Relaxed structures from a DFT study of Cl on O's site in amorphous In-Ga-Zn oxide (In:Ga:Zn = 2:3:1)

They can include metastable forms and reference structures, such as a clean host or a free molecule. Learned potentials proposed many of the starting structures, and made any amorphous part.

A periodic cell (ClGa36In24O101Zn12, charge +1), relaxed in r2SCAN:
174
Lattice="12.983 0 0 0 12.983 0 0 0 12.983" pbc="T T T"
O 0.141 4.379 0.02
Ga 8.877 4.376 0.05
O 8.638 10.162 0.001
O 2.885 11.719 0.069
Ga 4.781 12.174 0.149
In 2.067 9.784 0.231
O 6.577 12.301 0.481
Ga 9.863 8.992 0.625
O 5.287 9.96 0.588
In 7.619 1.056 0.754
Ga 11.882 5.458 0.85
Ga 6.24 6.271 0.825
Ga 5.032 3.326 0.94
O 0.259 12.726 0.925
Zn 1.839 3.509 0.974
Zn 7.133 10.539 1.021
O 12.552 7.185 1.124
O 8.826 3.043 1.333
O 4.244 0.557 1.358
O 11.74 2.345 1.453
In 2.204 0.044 1.566
O 11.167 9.856 1.657
O 5.943 4.758 1.818
O 9.369 0.194 1.92
O 6.403 7.674 1.939
O 3.051 9.004 1.945
O 0.678 10.017 1.913
In 2.156 6.948 1.98
O 9.246 7.974 2.027
Ga 4.88 8.741 2.038
Zn 12.189 11.511 2.027
Ga 10.154 1.881 2.112
O 1.649 1.958 2.327
O 1.682 4.926 2.325
Ga 12.31 8.551 2.402
O 4.289 2.926 2.581
O 11.533 5.13 2.609
O 6.858 1.668 2.662
Ga 12.833 1.744 2.772
Ga 5.148 1.101 2.892
O 7.818 10.63 2.886
O 3.896 6.712 3.092
In 7.849 3.432 3.3
Ga 0.195 4.746 3.321
Ga 9.089 11.979 3.294
O 12.188 0.134 3.361
O 0.845 7.872 3.405
Ga 1.753 10.076 3.433
O 2.462 11.863 3.358
O 8.418 5.423 3.508
Zn 7.245 6.98 3.534
Ga 9.407 9.1 3.48
In 4.716 4.817 3.604
O 5.361 12.16 3.657
O 9.71 2.397 3.834
O 5.306 9.23 3.785
In 10.273 6.186 3.935
O 11.144 8.147 3.976
Ga 6.354 10.694 4.034
O 10.178 10.694 4.043
Zn 2.542 2.382 4.088
O 12.98 3.098 4.148
O 4.151 1.183 4.511
O 0.301 10.708 4.641
Ga 3.757 12.311 4.599
O 8.311 8.169 4.69
O 6.384 3.764 4.778
O 8.463 12.894 4.774
O 5.764 6.337 4.94
In 4.128 7.847 4.945
O 2.592 9.3 4.892
O 0.311 5.593 4.954
O 3.519 3.869 5.104
Ga 9.693 1.225 5.244
Ga 0.912 7.344 5.163
Zn 11.588 9.893 5.231
In 0.035 12.74 5.248
O 1.538 1.185 5.436
O 10.82 4.881 5.47
Ga 12.639 4.007 5.829
O 6.876 10.631 5.802
O 2.519 6.76 5.872
O 11.102 0.321 6.006
In 5.245 2.325 5.996
Ga 6.557 5.146 6.183
Ga 2.688 4.98 6.338
In 7.062 8.428 6.338
O 0.069 8.575 6.288
O 3.512 11.667 6.289
Ga 7.513 12.273 6.288
O 8.878 2.379 6.44
In 1.688 10.234 6.524
O 6.514 0.794 6.703
Ga 10.02 3.797 6.694
O 1.343 3.79 6.809
O 5.003 8.454 6.82
O 11.668 2.972 7.006
O 10.75 10.505 6.982
Ga 1.847 2.001 7.061
O 7.457 6.471 7.103
O 0.487 11.781 7.137
O 3.678 1.655 7.35
O 6.025 3.777 7.334
Ga 10.691 12.291 7.514
O 8.802 12.5 7.643
O 3.751 5.414 7.763
Cl 12.615 5.976 7.81
Ga 12.137 8.203 7.825
Ga 3.862 12.84 7.754
O 10.343 7.971 7.894
Zn 4.567 10.158 7.874
In 8 1.468 8.149
O 9.409 4.657 8.105
Zn 9.127 6.515 8.149
O 7.868 9.225 8.111
O 2.716 9.275 8.119
Ga 9.645 9.669 8.184
O 5.33 11.892 8.375
O 0.922 1.45 8.532
In 3.932 7.399 8.483
Ga 0.731 12.569 8.814
In 11.896 2.095 8.875
O 2.634 12.214 8.938
O 11.711 12.931 8.9
In 4.927 4.251 9.05
O 12.746 9.228 9.172
O 9.732 2.03 9.324
O 5.175 9.073 9.481
Ga 7.007 9.435 9.699
O 6.851 1.091 9.818
Zn 8.847 4.09 9.785
O 9.878 10.327 9.847
In 0.68 5.453 9.939
O 2.214 7.104 9.916
O 4.943 6.198 10.047
In 1.704 9.152 9.987
Ga 5.994 12.459 10.015
O 12.569 3.676 10.114
O 6.86 4.194 10.088
O 9.066 6.256 10.208
O 4.375 2.659 10.292
O 7.169 11.106 10.467
O 2.393 4.552 10.583
O 0.811 11.886 10.591
In 6.976 6.223 10.778
O 12.243 6.565 10.944
In 11.651 9.85 10.893
Zn 2.863 11.872 10.876
Zn 6.242 2.496 10.999
O 7.076 8.282 11.142
Ga 9.815 1.732 11.161
O 4.675 12.501 11.288
Ga 2.951 2.974 11.356
Ga 10.433 6.652 11.357
O 3.2 9.715 11.364
O 11.662 1.601 11.479
O 9.219 3.407 11.545
In 9.016 11.488 11.469
In 3.362 6.098 11.61
In 5.109 8.915 11.714
Ga 12.845 3.013 11.814
O 0.522 9.346 11.816
O 8.807 0.52 12.017
O 10.595 8.354 12.033
O 11.067 11.485 12.008
In 12.619 12.805 11.998
O 1.511 2.135 12.144
Zn 0.234 7.496 12.32
O 7.536 5.594 12.717
O 4.942 6.985 12.68
O 6.243 2.449 12.889
O 3.571 3.946 12.916
O 10.313 5.562 12.901
O 2.099 7.182 12.894

A periodic cell (ClGa36In24O101Zn12, charge +1), relaxed in HSE06:
174
Lattice="12.983 0 0 0 12.983 0 0 0 12.983" pbc="T T T"
O 0.11 4.356 0.024
Ga 8.862 4.379 0.049
O 2.903 11.711 0.085
Ga 4.775 12.209 0.141
In 2.074 9.784 0.234
O 6.559 12.325 0.488
Ga 9.868 9.025 0.614
O 5.313 9.954 0.569
In 7.621 1.06 0.744
Ga 11.867 5.445 0.848
Ga 6.205 6.255 0.825
O 0.282 12.695 0.907
Ga 5.03 3.299 0.957
Zn 1.828 3.505 0.971
Zn 7.151 10.572 1.004
O 12.501 7.178 1.101
O 8.824 3.054 1.34
O 4.232 0.561 1.375
O 11.731 2.323 1.488
In 2.203 0.035 1.575
O 11.195 9.845 1.644
O 5.924 4.746 1.82
O 9.354 0.204 1.936
O 3.07 8.975 1.919
O 0.701 9.995 1.918
In 2.174 6.94 1.985
O 6.354 7.642 1.95
O 9.198 8.028 1.994
Ga 4.896 8.78 2.021
Zn 12.216 11.499 2.033
Ga 10.139 1.885 2.128
O 1.647 1.945 2.329
O 1.656 4.932 2.305
Ga 12.301 8.522 2.392
O 6.854 1.68 2.644
O 4.297 2.916 2.607
O 11.537 5.128 2.612
Ga 12.838 1.747 2.795
Ga 5.161 1.085 2.902
O 7.792 10.656 2.883
O 3.861 6.663 3.133
In 7.847 3.434 3.298
Ga 0.196 4.754 3.327
Ga 9.074 11.977 3.296
O 12.23 0.122 3.366
O 0.823 7.831 3.384
Ga 1.74 10.088 3.445
O 2.474 11.855 3.36
O 8.432 5.423 3.514
Zn 7.248 6.976 3.531
Ga 9.394 9.084 3.473
In 4.72 4.802 3.615
O 5.36 12.16 3.668
O 9.687 2.395 3.846
O 5.279 9.246 3.779
In 10.291 6.143 3.954
O 11.11 8.113 3.954
Ga 6.35 10.69 4.043
O 10.166 10.678 4.017
Zn 2.574 2.373 4.08
O 12.976 3.107 4.15
O 4.177 1.177 4.528
O 0.296 10.71 4.644
Ga 3.76 12.314 4.603
O 8.263 8.206 4.68
O 6.404 3.756 4.783
O 8.476 12.89 4.784
O 5.762 6.328 4.93
In 4.128 7.836 4.93
O 2.556 9.264 4.886
O 0.301 5.597 4.958
O 3.538 3.866 5.121
Ga 0.927 7.345 5.152
Zn 11.575 9.897 5.219
Ga 9.69 1.23 5.258
In 0.043 12.739 5.255
O 1.543 1.178 5.426
O 10.823 4.868 5.493
Ga 12.647 4.003 5.829
O 6.865 10.644 5.81
O 2.525 6.749 5.861
O 11.106 0.314 5.994
In 5.259 2.325 6.014
Ga 6.564 5.152 6.162
Ga 2.697 4.978 6.343
In 7.06 8.425 6.348
O 0.067 8.566 6.279
O 3.504 11.651 6.281
Ga 7.513 12.28 6.287
O 8.906 2.373 6.481
In 1.683 10.219 6.521
O 6.546 0.815 6.713
Ga 10.041 3.792 6.732
O 1.354 3.784 6.791
O 5.003 8.439 6.808
Ga 1.855 2 7.045
O 11.688 2.97 7.014
O 10.745 10.5 6.976
O 7.49 6.465 7.065
O 0.501 11.771 7.131
O 3.679 1.634 7.336
O 5.984 3.819 7.317
Ga 10.702 12.284 7.501
O 8.814 12.491 7.635
Ga 3.847 12.827 7.747
O 3.707 5.427 7.799
Cl 12.675 5.987 7.812
Ga 12.152 8.2 7.825
O 10.363 7.967 7.904
Zn 4.561 10.157 7.867
O 9.467 4.665 8.145
O 7.877 9.211 8.113
O 2.708 9.268 8.116
In 8.036 1.433 8.172
Zn 9.13 6.514 8.16
Ga 9.654 9.658 8.183
O 5.321 11.902 8.371
O 0.925 1.443 8.506
In 3.922 7.41 8.479
Ga 0.737 12.571 8.806
In 11.909 2.087 8.868
O 2.631 12.197 8.93
O 11.723 12.935 8.876
In 4.938 4.292 9.045
O 12.756 9.218 9.178
O 9.75 2.017 9.338
O 5.173 9.089 9.472
Ga 7 9.452 9.69
O 6.848 1.1 9.813
Zn 8.837 4.112 9.803
O 9.894 10.33 9.834
O 2.213 7.116 9.92
In 0.659 5.449 9.958
O 4.944 6.226 10.034
In 1.709 9.149 9.991
Ga 5.993 12.469 10.006
O 12.583 3.656 10.105
O 6.853 4.226 10.087
O 9.047 6.273 10.227
O 4.366 2.72 10.282
O 7.186 11.125 10.438
O 2.359 4.588 10.649
O 0.824 11.929 10.594
In 6.963 6.241 10.8
In 11.652 9.837 10.888
Zn 2.86 11.886 10.878
Zn 6.229 2.517 10.99
O 12.233 6.557 10.956
O 7.057 8.299 11.128
Ga 9.825 1.738 11.172
O 4.675 12.512 11.28
Ga 2.957 3.005 11.37
Ga 10.423 6.657 11.37
O 3.199 9.703 11.369
In 9.033 11.498 11.44
O 11.665 1.597 11.503
O 9.197 3.398 11.552
In 3.345 6.147 11.59
In 5.108 8.92 11.71
Ga 12.857 3.002 11.805
O 0.531 9.354 11.811
O 8.819 0.516 12.017
O 10.586 8.364 12.023
O 11.079 11.483 11.969
In 12.616 12.801 12
O 1.52 2.142 12.128
Zn 0.23 7.506 12.328
O 4.944 6.979 12.647
O 7.514 5.591 12.725
O 6.237 2.439 12.885
O 3.573 3.912 12.944
O 10.298 5.555 12.898
O 2.09 7.176 12.908
O 8.658 10.204 12.967

A periodic cell (ClGa36In24O101Zn12, charge -1), relaxed in r2SCAN:
174
Lattice="12.983 0 0 0 12.983 0 0 0 12.983" pbc="T T T"
O 10.398 5.626 0.05
O 0.153 4.314 0.058
O 2.898 11.658 0.078
Ga 8.914 4.479 0.211
In 2.087 9.708 0.23
Ga 4.844 12.08 0.172
O 6.661 12.308 0.435
Ga 9.956 9.015 0.553
O 5.302 10.02 0.564
In 7.579 1.137 0.787
Ga 4.901 3.366 0.822
Ga 6.184 6.308 0.754
O 0.333 12.787 0.921
Ga 11.977 5.384 1.007
Zn 7.192 10.553 0.993
Zn 1.783 3.592 1.065
O 12.593 7.168 1.156
O 4.337 0.41 1.423
O 11.711 2.341 1.439
O 8.822 3.04 1.399
O 11.226 9.91 1.566
In 2.294 12.958 1.593
O 5.66 4.848 1.664
O 6.387 7.735 1.839
O 9.374 0.205 1.907
O 0.727 10.012 1.944
Zn 12.214 11.545 1.914
O 9.31 8.03 1.987
Ga 4.895 8.803 2.016
O 3.071 8.965 1.966
Ga 10.151 1.889 2.137
In 2.127 6.884 2.053
O 1.726 1.908 2.162
Ga 12.373 8.602 2.362
O 4.236 2.888 2.465
O 1.453 4.947 2.471
Ga 12.899 1.641 2.605
O 6.902 1.691 2.719
O 11.522 5.141 2.794
O 8.334 5.477 2.821
Ga 5.156 1.215 2.884
O 7.849 10.624 2.882
O 3.871 6.643 3.188
O 12.274 0.051 3.32
Ga 9.078 12.045 3.286
Ga 9.353 9.229 3.424
O 2.505 11.838 3.405
In 7.971 3.478 3.501
In 10.025 6.454 3.511
Zn 7.135 6.941 3.455
O 0.869 7.873 3.489
Ga 1.815 10.037 3.466
In 4.689 4.733 3.567
Ga 0.083 4.563 3.677
O 11.176 8.326 3.837
O 5.353 9.188 3.771
O 5.438 12.146 3.779
O 9.823 2.345 3.903
Zn 2.338 2.395 4.108
O 0.212 2.818 4.056
Ga 6.38 10.651 4.074
O 10.167 10.77 4.054
O 4.153 1.211 4.486
O 6.194 3.682 4.627
O 8.316 8.136 4.56
Ga 3.804 12.346 4.632
O 0.378 10.671 4.696
O 8.509 12.915 4.799
O 2.709 9.325 4.914
O 3.423 3.853 5.028
O 5.979 6.35 4.971
In 4.189 7.803 4.966
Zn 11.628 9.891 5.065
Ga 0.907 7.282 5.226
In 0.134 12.733 5.221
Ga 9.832 1.156 5.29
O 0.289 5.512 5.261
O 8.58 4.468 5.394
O 1.683 1.073 5.521
O 6.999 10.544 5.804
O 2.55 6.763 5.905
O 11.201 0.158 6.002
In 5.316 2.273 5.979
Cl 10.647 6.395 5.968
Ga 6.936 5.056 6.118
Ga 2.847 4.986 6.337
In 7.144 8.293 6.333
O 3.564 11.682 6.33
Ga 7.586 12.212 6.283
O 0.159 8.522 6.385
In 1.747 10.236 6.532
Ga 9.82 3.887 6.622
O 6.605 0.733 6.723
O 9.254 2.11 6.725
O 5.078 8.464 6.801
O 11.656 3.4 6.86
Ga 12.896 4.769 6.981
Ga 1.919 2.006 7.09
O 1.598 3.831 7.067
O 10.879 10.282 7.08
O 0.497 11.75 7.174
O 6.251 3.681 7.264
O 7.466 6.474 7.324
O 3.763 1.664 7.373
Ga 10.779 12.165 7.53
O 4.04 5.475 7.623
O 8.882 12.315 7.651
Ga 12.01 8.714 7.773
Zn 4.639 10.162 7.802
Ga 3.893 12.851 7.797
O 7.878 9.232 8.142
O 2.801 9.335 8.108
In 8.057 1.329 8.233
O 9.598 4.646 8.227
Zn 9.224 6.51 8.235
O 0.797 1.498 8.431
O 10.466 8.016 8.437
Ga 9.606 9.678 8.39
O 5.342 11.874 8.415
In 4.036 7.411 8.474
In 11.728 2.173 8.669
Ga 0.709 12.627 8.82
O 11.691 0.002 8.878
In 5.13 4.277 8.924
O 2.627 12.384 9.007
O 12.842 9.446 9.193
O 9.684 2.018 9.447
In 0.486 5.53 9.425
O 5.196 9.085 9.476
Ga 7.004 9.443 9.73
O 6.783 1.075 9.828
O 2.322 7.143 9.82
Zn 8.922 4.086 9.862
O 10.014 10.573 9.886
O 12.359 3.726 9.953
O 4.977 6.153 10.047
In 1.762 9.143 9.956
O 6.928 4.166 10.095
Ga 6.004 12.417 10.063
O 4.328 2.848 10.238
O 9.102 6.245 10.308
O 7.246 11.115 10.476
O 2.031 4.635 10.607
O 0.766 11.884 10.594
In 7.015 6.207 10.777
O 12.302 6.479 10.899
Zn 2.84 11.885 10.913
Zn 6.175 2.509 10.977
In 11.788 10.03 10.956
Ga 2.796 3.053 11.186
O 7.075 8.281 11.163
Ga 9.845 1.837 11.294
O 4.684 12.443 11.322
Ga 10.525 6.644 11.385
O 3.216 9.722 11.356
In 3.254 6.075 11.521
In 9.089 11.601 11.536
O 11.648 1.722 11.57
Ga 12.858 3.164 11.619
O 9.238 3.505 11.677
In 5.09 8.883 11.696
O 1.387 2.031 11.771
O 0.571 9.261 11.826
In 12.738 0.042 11.984
O 10.696 8.395 11.975
O 8.778 0.607 12.058
O 11.162 11.647 12.088
Zn 0.266 7.376 12.289
O 4.864 6.991 12.612
O 7.542 5.63 12.736
O 3.388 3.92 12.836
O 6.142 2.436 12.862
O 2.112 7.165 12.95
O 8.693 10.166 12.955

A periodic cell (ClGa36In24O101Zn12, charge -1), relaxed in HSE06:
174
Lattice="12.983 0 0 0 12.983 0 0 0 12.983" pbc="T T T"
O 10.391 5.599 0.05
O 0.14 4.287 0.06
O 2.911 11.658 0.091
Ga 8.902 4.463 0.199
In 2.088 9.723 0.231
Ga 4.836 12.094 0.175
O 6.646 12.321 0.444
Ga 9.961 9.027 0.57
O 5.314 10.014 0.556
In 7.573 1.139 0.777
Ga 4.905 3.372 0.815
Ga 6.171 6.309 0.755
O 0.353 12.732 0.884
Ga 11.98 5.373 0.997
Zn 7.194 10.573 0.992
Zn 1.789 3.595 1.061
O 12.553 7.164 1.137
O 4.324 0.409 1.436
O 8.816 3.046 1.405
O 11.701 2.326 1.475
O 11.252 9.899 1.559
In 2.285 12.962 1.59
O 5.651 4.851 1.66
O 9.359 0.21 1.922
O 6.372 7.72 1.853
O 3.082 8.957 1.945
Zn 12.243 11.536 1.933
O 9.308 8.041 2.002
Ga 4.902 8.814 2.01
O 0.742 9.993 1.953
Ga 10.132 1.889 2.147
In 2.152 6.887 2.057
O 1.712 1.902 2.159
Ga 12.38 8.586 2.358
O 4.229 2.897 2.452
O 1.449 4.964 2.454
Ga 12.898 1.671 2.643
O 6.896 1.7 2.697
O 11.536 5.145 2.784
Ga 5.152 1.238 2.876
O 8.346 5.476 2.872
O 7.836 10.627 2.891
O 3.872 6.632 3.199
O 12.33 0.054 3.322
Ga 9.06 12.043 3.288
Ga 9.336 9.225 3.445
O 2.52 11.839 3.395
In 7.967 3.476 3.515
In 10.05 6.456 3.474
Zn 7.14 6.942 3.472
O 0.86 7.838 3.473
Ga 1.822 10.054 3.467
In 4.694 4.728 3.567
Ga 0.099 4.597 3.676
O 11.172 8.324 3.834
O 5.334 9.197 3.769
O 5.445 12.147 3.796
O 9.804 2.335 3.912
O 10.163 10.768 4.032
Zn 2.346 2.409 4.107
O 0.231 2.856 4.063
Ga 6.371 10.646 4.085
O 4.171 1.221 4.486
O 6.182 3.655 4.606
O 8.28 8.172 4.579
Ga 3.811 12.36 4.622
O 0.384 10.679 4.696
O 8.518 12.909 4.808
O 2.685 9.304 4.907
O 3.419 3.877 5.019
O 5.966 6.331 4.97
In 4.189 7.8 4.96
Zn 11.63 9.897 5.048
Ga 0.919 7.293 5.221
In 0.148 12.732 5.228
Ga 9.829 1.154 5.301
O 0.282 5.531 5.27
O 8.543 4.408 5.432
O 1.679 1.08 5.51
O 6.985 10.56 5.814
Cl 10.616 6.344 5.921
O 2.556 6.763 5.888
O 11.206 0.141 5.976
In 5.335 2.27 5.985
Ga 6.926 5.069 6.121
Ga 2.857 4.997 6.34
O 3.557 11.688 6.314
Ga 7.584 12.219 6.283
In 7.133 8.305 6.351
O 0.161 8.524 6.382
In 1.754 10.236 6.524
Ga 9.815 3.877 6.64
O 6.639 0.755 6.738
O 9.291 2.086 6.762
O 5.071 8.462 6.798
O 11.655 3.4 6.874
O 1.605 3.834 7.05
Ga 12.904 4.76 6.974
Ga 1.926 2.013 7.075
O 10.89 10.288 7.082
O 6.188 3.728 7.245
O 0.512 11.746 7.17
O 3.766 1.656 7.348
O 7.472 6.488 7.309
Ga 10.795 12.166 7.512
O 8.896 12.299 7.643
O 4.003 5.502 7.657
Ga 12.017 8.723 7.767
Zn 4.632 10.168 7.808
Ga 3.888 12.85 7.781
O 7.876 9.237 8.145
O 2.79 9.357 8.111
O 9.61 4.642 8.24
Zn 9.223 6.501 8.233
In 8.099 1.282 8.259
O 0.794 1.501 8.4
O 10.462 8.016 8.379
Ga 9.606 9.675 8.371
O 5.336 11.887 8.412
In 4.037 7.43 8.488
In 11.734 2.171 8.658
Ga 0.722 12.638 8.808
O 11.699 0.01 8.853
In 5.128 4.316 8.927
O 2.632 12.402 8.997
O 12.836 9.411 9.213
In 0.446 5.489 9.445
O 9.704 2.002 9.462
O 5.196 9.101 9.477
Ga 7.002 9.452 9.731
O 6.798 1.07 9.829
O 2.361 7.186 9.838
Zn 8.913 4.083 9.868
O 9.998 10.528 9.89
O 12.358 3.684 9.978
O 4.996 6.176 10.048
In 1.765 9.159 9.962
O 6.924 4.186 10.09
Ga 6 12.422 10.06
O 4.325 2.885 10.221
O 9.097 6.248 10.318
O 7.248 11.124 10.466
O 2.037 4.671 10.607
O 0.788 11.911 10.58
In 7.018 6.214 10.79
O 12.292 6.475 10.907
Zn 2.842 11.917 10.912
Zn 6.163 2.52 10.959
In 11.76 9.963 10.957
Ga 2.801 3.089 11.18
O 7.057 8.287 11.154
Ga 9.855 1.821 11.304
O 4.689 12.451 11.323
Ga 10.517 6.627 11.403
O 3.214 9.725 11.366
In 3.252 6.108 11.512
In 9.09 11.583 11.526
O 11.65 1.686 11.617
Ga 12.863 3.117 11.639
O 9.228 3.481 11.677
In 5.084 8.887 11.695
O 1.417 2.045 11.757
O 0.575 9.267 11.828
O 10.673 8.378 11.99
O 11.156 11.599 12.049
In 12.711 12.967 11.977
O 8.796 0.584 12.066
Zn 0.274 7.379 12.293
O 4.866 6.999 12.602
O 7.534 5.627 12.742
O 3.396 3.925 12.832
O 6.14 2.437 12.852
O 2.11 7.148 12.964
O 8.703 10.177 12.966

A periodic cell (Ga36In24O102Zn12), relaxed in r2SCAN:
174
Lattice="12.983 0 0 0 12.983 0 0 0 12.983" pbc="T T T"
O 0.097 4.264 0.045
O 10.336 5.548 0.031
O 8.668 10.147 0.007
Ga 8.864 4.402 0.15
O 2.866 11.662 0.053
Ga 4.809 12.084 0.172
In 2.059 9.721 0.256
O 6.617 12.292 0.474
Ga 9.893 8.978 0.633
O 5.281 10.029 0.564
In 7.594 1.076 0.758
Ga 6.178 6.267 0.772
Ga 4.886 3.263 0.914
O 0.276 12.681 0.89
Ga 11.895 5.328 1.006
Zn 7.179 10.556 1.038
Zn 1.726 3.581 1.095
O 12.514 7.097 1.21
O 8.824 2.951 1.323
O 4.274 0.439 1.402
O 11.727 2.304 1.479
In 2.225 12.947 1.575
O 5.618 4.811 1.67
O 11.172 9.824 1.695
O 6.344 7.722 1.828
O 9.369 0.144 1.945
O 3.049 8.912 1.944
Ga 4.869 8.81 1.998
O 0.684 9.967 1.967
Zn 12.206 11.476 1.99
Ga 10.154 1.82 2.127
In 2.097 6.865 2.068
O 9.244 7.98 2.053
O 1.683 1.891 2.209
O 1.355 4.943 2.487
Ga 12.275 8.493 2.463
O 4.268 2.857 2.602
O 6.866 1.642 2.69
Ga 12.874 1.661 2.724
O 8.194 5.436 2.749
O 11.355 5.055 2.767
Ga 5.146 1.085 2.92
O 7.819 10.599 2.929
O 3.82 6.594 3.21
In 7.918 3.428 3.319
Ga 9.092 11.97 3.336
O 12.248 0.044 3.361
Zn 7.079 6.981 3.446
O 2.445 11.836 3.409
O 0.806 7.85 3.484
Ga 9.376 9.133 3.506
Ga 1.71 10.062 3.513
Ga 12.928 4.568 3.624
In 4.754 4.746 3.619
In 9.861 6.286 3.675
O 5.348 12.12 3.735
O 5.315 9.174 3.772
O 9.747 2.381 3.859
O 11.075 8.101 4.001
Zn 2.418 2.356 4.088
O 0.181 2.871 4.136
Ga 6.334 10.653 4.078
O 10.177 10.684 4.091
O 4.13 1.169 4.527
O 8.285 8.06 4.632
O 6.382 3.727 4.691
O 0.286 10.656 4.735
Ga 3.731 12.313 4.665
O 8.498 12.885 4.822
O 5.91 6.316 4.937
In 4.098 7.8 4.949
O 2.63 9.321 4.933
O 3.538 3.801 5.133
O 12.801 5.618 5.178
Ga 0.768 7.259 5.206
Ga 9.721 1.227 5.284
O 8.943 4.992 5.34
Zn 11.567 9.818 5.314
In 0.038 12.73 5.289
O 1.621 1.088 5.506
O 2.409 6.658 5.795
O 6.91 10.584 5.829
In 5.259 2.339 5.972
O 11.143 0.391 6.093
Ga 6.976 5.105 6.06
Ga 7.51 12.254 6.313
Ga 2.861 4.976 6.364
In 7.079 8.348 6.361
O 0.032 8.494 6.367
O 3.515 11.67 6.37
O 8.938 2.324 6.53
Ga 9.792 3.945 6.601
In 1.623 10.168 6.569
O 6.477 0.763 6.685
Ga 12.819 4.654 6.759
O 4.995 8.458 6.779
O 11.572 3.358 6.861
O 1.504 3.89 7.045
O 10.692 10.533 6.97
Ga 1.867 2.018 7.068
O 0.478 11.759 7.19
O 6.285 3.714 7.266
O 7.367 6.482 7.312
O 3.702 1.718 7.381
Ga 10.629 12.291 7.546
O 3.981 5.497 7.675
O 8.759 12.537 7.682
Zn 4.571 10.196 7.784
Ga 3.862 12.894 7.802
O 12.888 6.086 7.943
Ga 12.252 7.834 7.929
O 10.433 7.864 7.886
O 7.97 9.179 8.108
O 2.737 9.316 8.148
In 7.902 1.507 8.162
O 9.649 4.734 8.192
Zn 9.083 6.539 8.234
Ga 9.777 9.563 8.213
O 0.75 1.504 8.404
O 5.305 11.906 8.414
In 4.035 7.441 8.518
In 11.725 2.161 8.706
Ga 0.676 12.626 8.822
O 11.637 0.006 8.912
In 5.127 4.286 8.935
O 2.6 12.468 9.038
O 12.747 9.048 9.2
O 9.649 2.078 9.348
O 5.232 9.115 9.429
Ga 7.074 9.449 9.67
O 6.773 1.115 9.835
Zn 8.935 4.119 9.816
In 0.62 5.484 9.791
O 2.281 7.097 9.87
O 9.941 10.283 9.864
O 12.458 3.708 9.974
O 4.98 6.173 10.044
In 1.698 9.117 9.998
Ga 6.006 12.443 10.046
O 6.944 4.189 10.074
O 4.369 2.837 10.271
O 9.088 6.278 10.286
O 7.238 11.12 10.44
O 0.719 11.759 10.532
O 2.216 4.576 10.672
In 6.998 6.231 10.784
In 11.722 9.858 10.911
Zn 2.838 11.862 10.894
Zn 6.202 2.543 11.015
O 12.249 6.506 10.967
O 7.088 8.306 11.128
Ga 9.79 1.773 11.197
Ga 2.856 2.953 11.274
O 4.689 12.407 11.315
Ga 10.464 6.613 11.444
O 3.198 9.67 11.367
O 11.616 1.629 11.489
In 9.073 11.493 11.479
O 9.224 3.452 11.611
In 3.315 6.101 11.567
Ga 12.837 3.035 11.662
In 5.126 8.936 11.672
O 1.391 1.956 11.771
O 0.538 9.249 11.861
O 8.789 0.524 12.015
O 11.116 11.504 12.019
In 12.664 12.877 11.951
O 10.655 8.336 12.074
Zn 0.206 7.397 12.39
O 4.906 7.014 12.6
O 7.508 5.583 12.718
O 6.16 2.427 12.898
O 3.366 3.773 12.942
O 2.065 7.071 12.967
